Relaxed point defects in ZrHfO4 (P21)

Each is one defect in a periodic cell, named by the atoms that it adds and removes. Nearby atoms may have rearranged, and its site needn't be the most stable one. Unless it was free, the lattice is the bulk crystal's, which may come from another functional.

O in place of one Zr atom (Hf12O49Zr11, charge -4), loosely relaxed in r2SCAN:
72
Lattice="6.0009 -5.2043 -5.2423 6.0009 5.2043 -5.2423 3.3989 0 10.4789" pbc="T T T"
Hf 10.194 -0.169 -7.697
O 8.536 -1.352 -6.696
O 9.057 1.401 -6.54
O 10.938 -0.871 -5.795
Zr 7.595 0.197 -5.468
Zr 9.668 -2.369 -4.958
O 9.938 -0.269 -4.881
O 6.362 -3.385 -4.85
O 6.335 1.76 -4.783
O 8.11 3.943 -4.062
O 7.985 -1.323 -3.944
O 8.57 1.275 -3.772
O 5.281 -1.745 -3.087
O 5.299 3.43 -3.084
O 10.386 -1.901 -2.964
Hf 7.04 -2.878 -2.793
Hf 7.058 2.381 -2.834
O 5.829 -4.361 -2.449
Hf 9.273 -0.266 -2.433
Hf 4.143 -0.213 -2.413
O 10.986 0.823 -2.182
O 5.86 0.868 -2.154
O 2.564 -1.311 -1.479
O 7.817 3.727 -1.506
O 8.358 -3.785 -1.363
O 7.621 -1.352 -1.4
O 12.795 -1.355 -1.388
O 8.179 1.27 -1.198
O 3.06 1.37 -1.237
O 9.946 -0.852 -0.503
O 4.81 -0.748 -0.483
Zr 1.494 0.215 -0.247
Zr 6.623 0.212 -0.204
Zr 11.684 0.211 -0.224
Zr 8.749 -2.5 0.182
Zr 3.791 -2.406 0.23
Zr 8.752 2.886 0.216
O 5.522 -3.23 0.446
O 5.473 1.8 0.485
O 10.536 1.776 0.475
O 12.413 -1.252 1.206
O 7.274 -1.248 1.221
O 2.614 1.226 1.369
O 7.769 1.221 1.433
O 12.843 1.264 1.387
O 7.321 3.834 1.366
O 7.892 -3.841 1.567
O 9.639 -1.691 2.122
O 9.654 3.54 2.13
O 4.432 -1.743 2.182
Hf 6.168 -2.864 2.306
Hf 11.311 -2.815 2.384
Hf 6.2 2.394 2.402
Hf 11.304 2.408 2.366
Hf 8.438 -0.238 2.826
Hf 8.36 4.998 2.798
Hf 3.208 -0.22 2.87
O 5.065 0.77 3.057
O 10.142 0.89 3.09
O 6.879 -1.377 3.782
O 7.348 1.345 4.016
O 7.281 -3.907 4.057
O 9.157 -0.817 4.743
O 9.117 4.379 4.738
O 3.997 -0.811 4.774
Zr 5.738 0.211 4.981
Zr 7.995 -2.391 5.427
Zr 7.99 2.813 5.45
O 4.617 1.783 5.7
O 6.402 -1.26 6.408
O 6.894 1.253 6.658
O 4.148 0.867 8.308

O in place of one Zr atom (Hf12O49Zr11, charge -6), loosely relaxed in r2SCAN:
72
Lattice="6.0009 -5.2043 -5.2423 6.0009 5.2043 -5.2423 3.3989 0 10.4789" pbc="T T T"
Hf 10.359 -0.192 -7.22
O 8.435 -1.344 -6.754
O 8.991 1.494 -6.498
Zr 7.629 0.213 -5.399
O 9.867 -0.255 -5.138
Zr 9.81 -2.316 -5.042
O 6.282 -3.507 -4.716
O 6.264 1.748 -4.696
O 8.126 4.002 -4.074
O 7.99 -1.294 -3.931
O 8.495 1.375 -3.674
O 5.378 3.828 -3.447
O 5.291 -1.741 -3.095
O 10.454 -1.782 -3.047
Hf 7.075 -2.862 -2.784
Hf 6.807 2.532 -2.746
Hf 9.246 -0.211 -2.467
Hf 4.135 -0.227 -2.409
O 5.851 -4.213 -2.067
O 5.839 0.848 -2.137
O 10.954 0.877 -2.148
O 2.542 -1.28 -1.502
O 12.82 -1.312 -1.455
O 7.894 3.763 -1.538
O 8.409 -3.755 -1.357
O 7.624 -1.344 -1.404
O 3.036 1.352 -1.241
O 5.209 3.322 -1.185
O 8.14 1.279 -1.122
O 9.945 -0.862 -0.544
O 4.812 -0.803 -0.505
Zr 1.501 0.238 -0.261
Zr 6.618 0.198 -0.181
Zr 11.704 0.185 -0.19
Zr 8.759 -2.469 0.185
Zr 8.778 2.877 0.186
Zr 3.741 -2.393 0.284
O 5.455 -3.257 0.534
O 10.532 1.727 0.502
O 5.43 1.611 0.648
O 12.296 -1.384 1.069
O 7.262 -1.249 1.229
O 7.322 3.815 1.301
O 2.618 1.27 1.371
O 7.794 1.218 1.476
O 12.837 1.206 1.454
O 7.862 -3.821 1.558
O 9.687 3.575 2.046
O 9.628 -1.656 2.083
O 4.479 -1.655 2.181
Hf 6.16 -2.855 2.337
Hf 11.327 -2.791 2.367
Hf 6.218 2.38 2.407
Hf 11.313 2.376 2.376
Hf 8.381 4.996 2.737
Hf 3.238 -0.181 2.846
Hf 8.449 -0.241 2.864
O 5.049 0.844 3.138
O 10.097 0.937 3.156
O 6.877 -1.368 3.802
O 7.335 1.35 4.027
O 7.28 -3.913 4.073
O 9.193 4.316 4.544
O 9.172 -0.879 4.756
O 4.045 -0.842 4.75
Zr 5.749 0.223 5.01
Zr 7.988 2.901 5.396
Zr 7.975 -2.425 5.469
O 4.561 1.724 5.728
O 6.409 -1.282 6.415
O 6.898 1.246 6.67
O 4.102 0.947 8.326

O in place of one Zr atom (Hf12O49Zr11, charge -1, atomic moments summing to 0.9 μB), loosely relaxed in r2SCAN:
72
Lattice="6.0009 -5.2043 -5.2423 6.0009 5.2043 -5.2423 3.3989 0 10.4789" pbc="T T T"
Hf 10.152 -0.121 -7.719
O 8.699 -1.347 -6.617
O 9.005 1.385 -6.484
O 10.707 -0.457 -5.543
Zr 7.474 0.212 -5.46
Zr 9.634 -2.488 -4.96
O 11.736 0.24 -4.985
O 11.426 1.559 -4.85
O 6.339 -3.389 -4.805
O 6.308 1.768 -4.75
O 8.067 3.944 -4.069
O 8.111 -1.269 -4.011
O 8.604 1.253 -3.813
O 10.431 -1.763 -3.113
O 5.31 -1.713 -3.133
O 5.282 3.462 -3.029
Hf 7.03 -2.877 -2.807
Hf 7.006 2.357 -2.805
Hf 9.227 -0.254 -2.383
Hf 4.123 -0.238 -2.427
O 5.791 -4.297 -2.314
O 10.96 0.853 -2.178
O 5.822 0.847 -2.135
O 2.51 -1.324 -1.457
O 7.807 3.721 -1.511
O 8.342 -3.82 -1.367
O 7.608 -1.373 -1.42
O 12.768 -1.363 -1.396
O 8.139 1.245 -1.2
O 3.033 1.317 -1.236
O 4.837 -0.928 -0.524
O 9.936 -0.896 -0.518
Zr 1.411 0.237 -0.272
Zr 6.593 0.166 -0.209
Zr 11.657 0.188 -0.223
Zr 8.743 -2.525 0.183
Zr 3.529 -2.329 0.196
Zr 8.744 2.86 0.2
O 5.455 1.829 0.415
O 10.51 1.735 0.491
O 7.212 -1.334 1.201
O 12.379 -1.258 1.215
O 7.32 3.805 1.349
O 2.618 1.23 1.351
O 7.715 1.179 1.418
O 12.832 1.262 1.404
O 7.778 -3.86 1.566
O 4.48 -1.799 2.011
O 9.631 -1.689 2.125
O 9.645 3.561 2.099
Hf 11.306 -2.813 2.391
Hf 6.188 2.399 2.392
Hf 11.254 2.398 2.353
Hf 6.227 -2.834 2.468
Hf 8.415 -0.239 2.803
Hf 8.332 4.974 2.797
Hf 3.231 -0.237 2.879
O 5.035 0.798 3.043
O 10.106 0.882 3.096
O 6.856 -1.374 3.795
O 7.329 1.339 4.022
O 7.252 -3.893 4.078
O 4.038 -0.886 4.698
O 9.133 -0.831 4.726
O 9.078 4.365 4.736
Zr 5.734 0.221 4.99
Zr 7.971 -2.383 5.456
Zr 7.94 2.811 5.465
O 4.578 1.74 5.735
O 6.388 -1.265 6.425
O 6.875 1.253 6.667
O 4.093 0.899 8.327

O in place of one Zr atom (Hf12O49Zr11, charge -3, atomic moments summing to 0.9 μB), loosely relaxed in r2SCAN:
72
Lattice="6.0009 -5.2043 -5.2423 6.0009 5.2043 -5.2423 3.3989 0 10.4789" pbc="T T T"
Hf 10.174 -0.147 -7.733
O 8.628 -1.338 -6.64
O 9.086 1.321 -6.471
O 11.162 -1 -5.854
Zr 7.507 0.215 -5.46
Zr 9.646 -2.437 -4.975
O 6.354 -3.381 -4.85
O 10.405 -0.369 -4.913
O 6.326 1.773 -4.788
O 8.097 3.945 -4.061
O 8.06 -1.287 -3.984
O 8.6 1.243 -3.798
O 5.288 -1.733 -3.103
O 5.303 3.449 -3.101
O 10.392 -1.833 -3.015
Hf 7.061 2.388 -2.85
Hf 7.026 -2.87 -2.811
O 5.814 -4.338 -2.417
Hf 9.221 -0.256 -2.373
Hf 4.14 -0.213 -2.424
O 10.954 0.831 -2.173
O 5.857 0.877 -2.164
O 2.566 -1.345 -1.479
O 7.812 3.729 -1.509
O 8.334 -3.776 -1.371
O 12.776 -1.357 -1.384
O 7.599 -1.347 -1.408
O 8.166 1.273 -1.198
O 3.047 1.35 -1.244
O 9.928 -0.86 -0.488
O 4.8 -0.734 -0.491
Zr 1.472 0.202 -0.253
Zr 6.61 0.21 -0.204
Zr 11.664 0.216 -0.229
Zr 8.73 -2.517 0.191
Zr 3.784 -2.391 0.232
Zr 8.744 2.893 0.215
O 5.52 -3.208 0.446
O 5.451 1.793 0.498
O 10.529 1.777 0.479
O 7.273 -1.244 1.222
O 12.397 -1.241 1.214
O 2.612 1.233 1.355
O 7.751 1.231 1.434
O 12.838 1.27 1.398
O 7.309 3.844 1.362
O 7.869 -3.844 1.568
O 9.639 3.538 2.132
O 4.424 -1.731 2.178
O 9.639 -1.688 2.151
Hf 6.149 -2.861 2.316
Hf 11.303 -2.81 2.392
Hf 6.2 2.397 2.411
Hf 11.283 2.409 2.371
Hf 8.414 -0.236 2.815
Hf 8.347 5.001 2.802
Hf 3.2 -0.213 2.875
O 5.042 0.804 3.072
O 10.138 0.889 3.096
O 6.864 -1.369 3.78
O 7.344 1.347 4.016
O 7.265 -3.909 4.063
O 9.131 -0.81 4.746
O 9.1 4.378 4.739
O 3.984 -0.8 4.775
Zr 5.732 0.218 4.987
Zr 7.972 -2.391 5.421
Zr 7.962 2.822 5.453
O 4.602 1.785 5.72
O 6.394 -1.263 6.409
O 6.886 1.259 6.657
O 4.141 0.865 8.311

O in place of one Zr atom (Hf12O49Zr11, charge -5, atomic moments summing to 0.9 μB), loosely relaxed in r2SCAN:
72
Lattice="6.0009 -5.2043 -5.2423 6.0009 5.2043 -5.2423 3.3989 0 10.4789" pbc="T T T"
Hf 10.293 -0.124 -7.285
O 8.392 -1.359 -6.721
O 8.976 1.483 -6.48
Zr 7.599 0.204 -5.414
O 9.989 -0.32 -5.208
Zr 9.732 -2.327 -5.037
O 6.295 -3.482 -4.724
O 6.29 1.742 -4.724
O 8.125 3.982 -4.067
O 8.015 -1.29 -3.941
O 8.545 1.33 -3.709
O 5.414 3.736 -3.373
O 5.296 -1.73 -3.086
O 10.424 -1.801 -3.031
Hf 7.067 -2.857 -2.78
Hf 6.956 2.454 -2.79
Hf 4.14 -0.214 -2.411
Hf 9.261 -0.23 -2.431
O 5.859 0.857 -2.151
O 5.836 -4.222 -2.104
O 10.967 0.859 -2.138
O 2.555 -1.279 -1.491
O 7.885 3.758 -1.527
O 8.398 -3.756 -1.359
O 7.626 -1.335 -1.399
O 12.803 -1.33 -1.425
O 5.165 3.342 -1.349
O 8.152 1.291 -1.151
O 3.037 1.358 -1.246
O 9.947 -0.857 -0.512
O 4.813 -0.762 -0.486
Zr 1.494 0.231 -0.256
Zr 6.619 0.214 -0.186
Zr 11.705 0.19 -0.165
Zr 8.749 -2.477 0.196
Zr 8.772 2.891 0.204
Zr 3.766 -2.382 0.274
O 5.472 -3.246 0.521
O 10.54 1.751 0.503
O 5.446 1.728 0.568
O 12.344 -1.357 1.135
O 7.257 -1.241 1.227
O 7.317 3.835 1.323
O 2.613 1.264 1.366
O 7.775 1.227 1.457
O 12.839 1.209 1.483
O 7.865 -3.822 1.579
O 9.617 -1.67 2.093
O 9.669 3.573 2.083
O 4.46 -1.68 2.19
Hf 6.153 -2.86 2.342
Hf 11.312 -2.792 2.373
Hf 6.2 2.401 2.399
Hf 11.298 2.392 2.388
Hf 8.435 -0.241 2.85
Hf 8.366 5.005 2.773
Hf 3.233 -0.182 2.855
O 5.057 0.826 3.097
O 10.095 0.924 3.135
O 6.87 -1.373 3.8
O 7.335 1.348 4.017
O 7.279 -3.916 4.099
O 9.162 4.325 4.628
O 9.15 -0.857 4.76
O 4.033 -0.824 4.762
Zr 5.745 0.217 5
Zr 7.962 2.852 5.4
Zr 7.978 -2.411 5.47
O 4.577 1.741 5.718
O 6.406 -1.275 6.42
O 6.907 1.252 6.663
O 4.105 0.924 8.335

Hf in place of one O atom (Hf13O47Zr12, charge +2), loosely relaxed in r2SCAN:
72
Lattice="6.0009 -5.2043 -5.2423 6.0009 5.2043 -5.2423 3.3989 0 10.4789" pbc="T T T"
Hf 10.151 -0.221 -7.643
O 8.51 -1.293 -6.738
O 9.041 1.358 -6.44
O 10.836 -0.832 -5.748
Zr 12.618 0.199 -5.459
Zr 7.477 0.301 -5.462
Zr 9.75 -2.394 -5.036
O 6.364 1.833 -4.755
O 7.832 -1.56 -4.372
O 8.169 3.81 -3.952
O 8.596 1.103 -3.776
O 5.253 -1.775 -3.051
O 10.329 -1.723 -3.107
O 5.3 3.44 -3.08
Hf 7.019 -2.839 -2.841
Hf 7.023 2.371 -2.802
Hf 4.132 -0.234 -2.371
Hf 9.327 -0.162 -2.288
O 5.851 -4.351 -2.18
O 5.84 0.857 -2.119
O 11.03 0.884 -2.09
O 7.718 -1.336 -1.499
O 2.567 -1.355 -1.402
O 12.803 -1.318 -1.449
O 7.666 3.851 -1.411
O 8.166 -3.866 -1.197
O 8.182 1.348 -1.187
O 2.936 1.411 -1.206
O 4.84 -0.83 -0.46
O 9.98 -0.802 -0.389
Zr 1.514 0.015 -0.153
Zr 6.607 0.212 -0.213
Zr 11.751 0.236 -0.191
Zr 3.748 -2.42 0.246
Zr 8.81 -2.423 0.205
Zr 8.817 2.833 0.241
O 5.469 -3.462 0.519
O 5.445 1.761 0.505
O 10.588 1.807 0.512
O 7.291 -1.275 1.209
O 12.443 -1.261 1.165
O 7.222 3.947 1.224
O 7.768 -3.946 1.44
O 7.716 1.266 1.433
O 2.52 1.161 1.454
O 12.823 1.246 1.475
Hf 11.497 -2.833 2.146
O 4.477 -1.748 2.165
O 9.536 3.485 2.2
O 9.58 -1.808 2.299
Hf 6.197 -2.802 2.414
Hf 6.145 2.403 2.408
Hf 11.247 2.402 2.438
Hf 8.358 -0.176 2.82
Hf 8.379 5.012 2.849
Hf 3.257 -0.247 2.851
O 10.1 -4.265 3.139
O 4.961 0.88 3.072
O 10.082 0.88 3.108
O 6.769 -1.32 3.808
O 7.3 1.36 3.975
O 7.371 -3.814 4.056
Hf 10.165 -2.505 4.326
O 3.962 -0.822 4.764
O 9.012 -0.787 4.772
O 9.074 4.431 4.798
Zr 5.733 0.195 4.963
Zr 8.006 2.812 5.405
Zr 7.726 -2.369 5.61
O 4.6 1.785 5.657
O 6.258 -1.195 6.551
O 6.988 1.203 6.599

Hf in place of one O atom (Hf13O47Zr12, charge +4), loosely relaxed in r2SCAN:
72
Lattice="6.0009 -5.2043 -5.2423 6.0009 5.2043 -5.2423 3.3989 0 10.4789" pbc="T T T"
Hf 10.191 -0.198 -7.65
O 8.5 -1.32 -6.764
O 9.048 1.336 -6.434
O 10.837 -0.818 -5.761
Zr 12.632 0.196 -5.458
Zr 7.52 0.327 -5.427
Zr 9.779 -2.379 -5.041
O 6.365 1.8 -4.736
O 7.861 -1.553 -4.373
O 8.169 3.79 -3.971
O 8.61 1.113 -3.768
O 5.251 -1.766 -3.086
O 10.327 -1.722 -3.121
O 5.286 3.426 -3.083
Hf 7.017 -2.801 -2.822
Hf 7.02 2.367 -2.782
Hf 4.157 -0.242 -2.371
Hf 9.322 -0.168 -2.287
O 5.858 -4.332 -2.197
O 5.834 0.857 -2.115
O 11.011 0.889 -2.087
O 7.701 -1.333 -1.487
O 12.826 -1.315 -1.456
O 2.555 -1.367 -1.386
O 7.663 3.859 -1.424
O 8.167 -3.855 -1.209
O 8.172 1.344 -1.18
O 2.911 1.418 -1.225
O 4.83 -0.832 -0.473
O 9.988 -0.841 -0.397
Zr 1.569 -0.047 -0.159
Zr 6.605 0.211 -0.203
Zr 11.726 0.239 -0.206
Zr 8.785 -2.423 0.211
Zr 8.806 2.832 0.238
Zr 3.781 -2.439 0.255
O 5.493 -3.462 0.524
O 5.437 1.749 0.513
O 10.572 1.793 0.533
O 12.467 -1.264 1.13
O 7.303 -1.274 1.225
O 7.22 3.948 1.221
O 2.427 1.156 1.394
O 7.714 1.27 1.438
O 7.777 -3.944 1.452
O 12.818 1.252 1.474
Hf 11.58 -2.794 2.048
O 4.486 -1.728 2.155
O 9.549 3.529 2.194
O 9.612 -1.792 2.32
Hf 6.19 -2.802 2.421
Hf 6.142 2.408 2.408
Hf 11.211 2.386 2.449
Hf 3.246 -0.244 2.844
Hf 8.345 -0.165 2.818
Hf 8.353 5.014 2.853
O 4.93 0.909 3.09
O 10.055 0.902 3.16
O 10.041 -4.188 3.294
O 6.778 -1.314 3.835
O 7.293 1.348 3.978
O 7.332 -3.812 4.07
Hf 10.214 -2.47 4.281
O 9.07 -0.891 4.745
O 3.956 -0.838 4.734
O 9.115 4.426 4.801
Zr 5.702 0.189 4.942
Zr 8.052 2.81 5.372
Zr 7.647 -2.38 5.609
O 4.56 1.734 5.736
O 6.26 -1.196 6.55
O 6.99 1.207 6.577

Hf in place of one O atom (Hf13O47Zr12, charge +6), loosely relaxed in r2SCAN:
72
Lattice="6.0009 -5.2043 -5.2423 6.0009 5.2043 -5.2423 3.3989 0 10.4789" pbc="T T T"
Hf 10.213 -0.213 -7.752
O 8.665 -1.378 -6.791
O 9.159 1.388 -6.573
Zr 7.694 0.162 -5.96
O 10.889 -0.895 -5.836
Zr 12.562 0.225 -5.38
Zr 9.75 -2.401 -5.039
O 6.283 -3.387 -4.696
O 7.601 1.392 -4.202
O 8.226 -1.108 -4.139
O 8.106 3.974 -3.949
Hf 6.509 -0.26 -3.446
O 5.309 3.452 -3.277
O 10.466 -1.727 -3.133
O 5.242 -1.713 -3.033
Hf 7.082 -3.027 -2.77
Hf 7.028 2.706 -2.695
Hf 9.421 -0.274 -2.299
Hf 3.797 -0.158 -2.288
O 5.909 -4.425 -2.152
O 5.682 0.998 -2.195
O 10.932 0.952 -2.12
O 7.473 -1.176 -1.734
O 2.422 -1.345 -1.374
O 12.734 -1.3 -1.442
O 8.107 1.381 -1.34
O 7.74 3.99 -1.348
O 2.942 1.336 -1.17
O 8.164 -3.784 -1.149
O 9.898 -0.865 -0.497
O 4.792 -0.788 -0.527
Zr 1.356 0.216 -0.168
Zr 6.597 0.248 -0.191
Zr 11.72 0.283 -0.205
Zr 3.703 -2.29 0.205
Zr 8.836 2.865 0.209
Zr 8.835 -2.445 0.331
O 5.335 -3.476 0.54
O 5.448 1.757 0.481
O 10.547 1.771 0.495
O 7.239 -1.243 1.175
O 12.326 -1.227 1.172
O 7.237 3.95 1.227
O 7.74 1.265 1.387
O 12.896 1.291 1.376
O 7.695 -3.914 1.472
O 2.607 1.28 1.468
O 4.438 -1.692 2.108
O 9.575 3.541 2.086
O 9.556 -1.674 2.279
Hf 11.277 2.477 2.32
Hf 6.155 -2.774 2.413
Hf 11.228 -2.843 2.413
Hf 6.186 2.416 2.381
Hf 8.311 -0.129 2.784
Hf 8.367 4.995 2.832
Hf 3.35 -0.167 2.867
O 5.024 0.917 3.118
O 10.043 0.983 3.062
O 6.918 -1.298 3.826
O 7.267 -3.841 4.029
O 7.342 1.385 4.006
O 4.056 -0.847 4.718
O 9.079 4.276 4.723
Zr 5.74 0.228 5.018
O 9.168 -0.548 5.115
Zr 7.912 -2.406 5.447
Zr 7.736 2.9 5.388
O 4.551 1.759 5.795
O 6.362 -1.244 6.488
O 6.856 1.28 6.675
O 4.066 0.881 8.389

Hf in place of one O atom (Hf13O47Zr12, charge -2), loosely relaxed in r2SCAN:
72
Lattice="6.0009 -5.2043 -5.2423 6.0009 5.2043 -5.2423 3.3989 0 10.4789" pbc="T T T"
Hf 10.172 -0.23 -7.708
O 8.665 -1.398 -6.771
O 9.297 1.421 -6.57
O 10.985 -0.925 -5.822
Zr 7.784 0.19 -5.67
Zr 12.594 0.192 -5.453
Zr 9.633 -2.288 -4.96
O 6.232 -3.558 -4.695
O 6.23 1.648 -4.679
O 8.129 3.931 -3.995
O 8.408 1.232 -3.767
Hf 6.34 -0.242 -3.606
O 5.338 3.517 -3.191
O 10.396 -1.807 -3.04
O 5.207 -1.95 -2.935
Hf 7.056 -2.975 -2.813
Hf 7.042 2.511 -2.783
Hf 9.29 -0.195 -2.527
Hf 3.966 -0.22 -2.355
O 5.934 -4.48 -2.163
O 10.985 0.879 -2.188
O 5.717 1.054 -2.047
O 7.507 -1.17 -1.755
O 2.428 -1.396 -1.366
O 12.78 -1.36 -1.449
O 7.771 3.911 -1.414
O 8.209 -3.8 -1.203
O 2.932 1.322 -1.186
O 8.124 1.387 -1.181
O 4.801 -0.819 -0.478
O 9.902 -0.835 -0.535
Zr 1.434 0.202 -0.191
Zr 11.715 0.211 -0.24
Zr 6.577 0.266 -0.174
Zr 3.702 -2.384 0.221
Zr 8.863 -2.39 0.225
Zr 8.838 2.824 0.233
O 5.436 -3.467 0.512
O 10.567 1.759 0.452
O 5.444 1.742 0.567
O 7.25 -1.285 1.171
O 12.361 -1.277 1.168
O 7.234 3.918 1.231
O 12.851 1.212 1.377
O 7.752 -3.96 1.455
O 2.614 1.214 1.467
O 7.771 1.22 1.472
O 9.566 -1.729 2.139
O 4.477 -1.729 2.157
O 9.555 3.448 2.154
Hf 6.214 -2.826 2.406
Hf 11.269 -2.845 2.431
Hf 6.164 2.363 2.405
Hf 11.332 2.393 2.38
Hf 8.371 4.963 2.842
Hf 3.328 -0.221 2.861
Hf 8.454 -0.205 2.877
O 10.183 0.852 3.001
O 5.025 0.855 3.146
O 6.878 -1.324 3.826
O 7.277 -3.867 4.012
O 7.361 1.316 4.038
O 9.091 4.313 4.714
O 9.339 -0.894 4.768
O 4.023 -0.843 4.767
Zr 5.793 0.2 5.067
Zr 7.961 -2.342 5.534
Zr 7.948 2.792 5.453
O 4.553 1.75 5.746
O 6.229 -1.308 6.507
O 6.768 1.307 6.724
O 4.059 0.864 8.348

Hf in place of one O atom (Hf13O47Zr12, charge +3, atomic moments summing to 0.8 μB), loosely relaxed in r2SCAN:
72
Lattice="6.0009 -5.2043 -5.2423 6.0009 5.2043 -5.2423 3.3989 0 10.4789" pbc="T T T"
Hf 10.168 -0.212 -7.643
O 8.5 -1.302 -6.738
O 9.04 1.344 -6.433
O 10.837 -0.826 -5.753
Zr 12.624 0.197 -5.458
Zr 7.496 0.307 -5.441
Zr 9.762 -2.386 -5.035
O 6.36 1.812 -4.749
O 7.842 -1.565 -4.366
O 8.169 3.801 -3.964
O 8.6 1.104 -3.773
O 5.251 -1.766 -3.073
O 10.329 -1.721 -3.111
O 5.293 3.434 -3.08
Hf 7.019 -2.813 -2.819
Hf 7.021 2.371 -2.794
Hf 4.142 -0.232 -2.372
Hf 9.328 -0.162 -2.285
O 5.852 -4.339 -2.191
O 5.839 0.858 -2.118
O 11.026 0.887 -2.086
O 7.71 -1.333 -1.49
O 2.565 -1.361 -1.396
O 12.813 -1.317 -1.449
O 7.664 3.856 -1.418
O 8.164 -3.858 -1.2
O 8.178 1.347 -1.184
O 2.935 1.417 -1.227
O 4.837 -0.83 -0.467
O 9.982 -0.814 -0.389
Zr 1.54 -0.012 -0.161
Zr 6.606 0.215 -0.208
Zr 11.742 0.235 -0.195
Zr 3.762 -2.426 0.248
Zr 8.798 -2.42 0.211
Zr 8.814 2.832 0.239
O 5.479 -3.462 0.522
O 5.441 1.758 0.509
O 10.587 1.803 0.523
O 7.296 -1.272 1.22
O 12.452 -1.261 1.156
O 7.223 3.947 1.221
O 7.77 -3.945 1.446
O 2.473 1.16 1.432
O 7.717 1.267 1.435
O 12.828 1.257 1.474
Hf 11.525 -2.817 2.104
O 4.481 -1.738 2.16
O 9.539 3.496 2.201
O 9.596 -1.808 2.307
Hf 6.192 -2.801 2.416
Hf 6.147 2.405 2.407
Hf 11.227 2.393 2.449
Hf 3.249 -0.245 2.845
Hf 8.354 -0.176 2.821
Hf 8.37 5.012 2.848
O 4.946 0.893 3.075
O 10.07 0.887 3.136
O 10.087 -4.252 3.173
O 6.769 -1.315 3.826
O 7.3 1.354 3.975
O 7.362 -3.808 4.065
Hf 10.196 -2.525 4.31
O 9.05 -0.861 4.747
O 3.956 -0.825 4.752
O 9.088 4.44 4.807
Zr 5.712 0.202 4.95
Zr 8.024 2.814 5.393
Zr 7.672 -2.364 5.604
O 4.585 1.775 5.678
O 6.259 -1.192 6.548
O 6.984 1.207 6.585

Hf in place of one O atom (Hf13O47Zr12, charge +1, atomic moments summing to 0.8 μB), loosely relaxed in r2SCAN:
72
Lattice="6.0009 -5.2043 -5.2423 6.0009 5.2043 -5.2423 3.3989 0 10.4789" pbc="T T T"
Hf 10.147 -0.219 -7.652
O 8.54 -1.275 -6.729
O 9.065 1.382 -6.451
O 10.842 -0.826 -5.742
Zr 12.614 0.197 -5.456
Zr 7.485 0.338 -5.461
Zr 9.736 -2.393 -5.038
O 6.379 1.88 -4.759
O 7.88 -1.477 -4.296
O 8.17 3.835 -3.947
O 8.602 1.149 -3.781
O 10.348 -1.734 -3.111
O 5.291 3.434 -3.069
O 5.234 -1.802 -3.033
Hf 6.998 -2.832 -2.838
Hf 7.02 2.381 -2.801
Hf 4.131 -0.236 -2.396
Hf 9.288 -0.192 -2.33
O 5.865 -4.368 -2.184
O 5.852 0.845 -2.138
O 10.961 0.879 -2.115
O 7.691 -1.347 -1.481
O 12.799 -1.348 -1.452
O 2.562 -1.342 -1.411
O 7.668 3.851 -1.409
O 8.171 -3.873 -1.192
O 8.173 1.341 -1.187
O 2.956 1.403 -1.243
O 4.836 -0.817 -0.465
O 9.96 -0.834 -0.432
Zr 1.504 0.034 -0.156
Zr 6.611 0.204 -0.21
Zr 11.72 0.219 -0.199
Zr 3.745 -2.399 0.242
Zr 8.81 -2.428 0.214
Zr 8.816 2.828 0.243
O 5.471 -3.452 0.509
O 5.45 1.759 0.493
O 10.566 1.787 0.515
O 7.296 -1.285 1.218
O 12.435 -1.275 1.16
O 7.224 3.942 1.222
O 7.724 1.248 1.44
O 7.764 -3.949 1.451
O 2.534 1.184 1.45
O 12.819 1.225 1.464
Hf 11.469 -2.842 2.167
O 4.481 -1.734 2.158
O 9.544 3.495 2.197
O 9.632 -1.764 2.273
Hf 6.179 -2.823 2.423
Hf 6.152 2.386 2.403
Hf 11.274 2.413 2.417
Hf 8.386 -0.201 2.844
Hf 3.257 -0.239 2.853
Hf 8.376 5.017 2.868
O 4.963 0.877 3.075
O 10.096 0.901 3.112
O 10.076 -4.252 3.174
O 6.785 -1.333 3.797
O 7.24 -3.894 4.037
O 7.302 1.348 3.977
Hf 10.217 -2.46 4.401
O 3.971 -0.843 4.752
O 9.041 -0.712 4.838
O 9.06 4.44 4.815
Zr 5.753 0.174 4.971
Zr 7.991 2.806 5.408
Zr 7.785 -2.414 5.552
O 4.581 1.742 5.676
O 6.263 -1.205 6.525
O 6.991 1.204 6.587
